Relaxed structures: P63/mmc Li3P(10-11) on P4mm BaTiO3(110)

2 cells of Li3P(10-11) on 3 of BaTiO3(110), with [1-210] along [001]; the film is strained by +0.7% and −4.3% in the plane and +0.9% along its normal. The learned potential PET-MAD placed the film on the substrate, for up to three pairs of terminations. DFT then relaxed up to 6 Å on each side of the interface, with the rest of the substrate held and the rest of the film rigid, and the same atoms of each slab alone.

The strained slab of P63/mmc Li3P(10-11) alone (84 Li and 28 P atoms), relaxed in r2SCAN+rVV10:
112
Lattice="4.0379 0 0 0 16.8694 0 0 0 38.4" pbc="T T F"
Li 1.937 4.967 6.84
Li 3.955 13.381 6.853
P 3.956 5.715 7.931
P 1.936 14.152 7.93
Li 3.954 15.617 8.14
Li 1.936 7.185 8.168
Li 3.95 3.528 9.067
Li 1.931 11.972 9.069
Li 1.934 5.146 9.581
Li 3.953 13.597 9.583
Li 1.935 15.333 10.048
Li 3.953 6.879 10.057
Li 3.954 1.247 10.293
Li 1.934 9.684 10.293
P 1.934 2.787 10.542
P 3.952 11.227 10.54
P 1.934 7.396 11.232
P 3.953 15.829 11.233
Li 3.952 3.441 11.709
Li 1.933 11.872 11.713
Li 1.935 0.595 11.784
Li 3.954 9.032 11.777
Li 1.933 5.119 12.31
Li 3.952 13.55 12.304
Li 3.952 6.802 12.819
Li 1.933 15.229 12.815
Li 3.953 0.056 13.391
Li 1.931 2.876 13.374
Li 1.934 8.49 13.391
Li 3.95 11.311 13.374
P 3.951 4.513 13.893
P 1.933 12.948 13.893
P 1.934 0.599 14.522
P 3.953 9.034 14.522
Li 3.952 2.239 15.037
Li 1.932 5.058 15.025
Li 1.933 10.674 15.037
Li 3.951 13.492 15.025
Li 3.952 6.723 15.592
Li 1.933 15.158 15.592
Li 3.952 0 16.143
Li 1.933 8.434 16.143
Li 1.934 1.663 16.71
Li 3.95 4.484 16.694
Li 3.953 10.098 16.71
Li 1.931 12.918 16.694
P 1.933 6.121 17.212
P 3.951 14.555 17.212
P 3.953 2.207 17.841
P 1.934 10.641 17.841
Li 3.951 6.665 18.344
Li 1.932 15.1 18.344
Li 1.933 3.847 18.356
Li 3.952 12.281 18.356
Li 1.933 8.331 18.911
Li 3.952 16.765 18.911
Li 1.933 1.607 19.462
Li 3.952 10.042 19.462
Li 3.953 3.27 20.029
Li 1.931 6.091 20.013
Li 1.934 11.705 20.029
Li 3.95 14.526 20.013
P 3.951 7.728 20.531
P 1.933 16.163 20.531
P 1.934 3.814 21.16
P 3.953 12.249 21.16
Li 3.952 5.454 21.675
Li 1.932 8.272 21.663
Li 1.933 13.889 21.675
Li 3.951 16.707 21.663
Li 1.933 1.503 22.23
Li 3.952 9.938 22.23
Li 3.952 3.215 22.781
Li 1.933 11.649 22.781
Li 1.934 4.878 23.348
Li 3.95 7.698 23.332
Li 3.953 13.312 23.348
Li 1.931 16.133 23.332
P 3.951 0.901 23.85
P 1.933 9.335 23.85
P 3.953 5.421 24.479
P 1.934 13.856 24.479
Li 1.932 1.445 24.982
Li 1.933 7.062 24.994
Li 3.951 9.88 24.982
Li 3.952 15.496 24.994
Li 3.952 3.124 25.521
Li 1.933 11.559 25.521
Li 1.933 4.82 26.067
Li 3.952 13.254 26.067
Li 3.95 0.904 26.597
Li 1.931 9.339 26.597
Li 3.953 6.502 26.683
Li 1.934 14.936 26.683
P 1.932 2.537 27.126
P 3.951 10.972 27.126
P 1.934 7.165 27.863
P 3.953 15.599 27.863
Li 1.931 0.256 28.089
Li 3.95 8.691 28.089
Li 3.95 3.097 28.239
Li 1.931 11.532 28.239
Li 1.933 4.799 28.827
Li 3.952 13.234 28.827
Li 3.952 6.381 29.355
Li 1.933 14.816 29.355
Li 1.928 2.647 29.985
Li 3.947 11.082 29.985
P 3.952 4.125 30.4
P 1.933 12.559 30.4
Li 1.933 4.733 31.56
Li 3.952 13.168 31.56
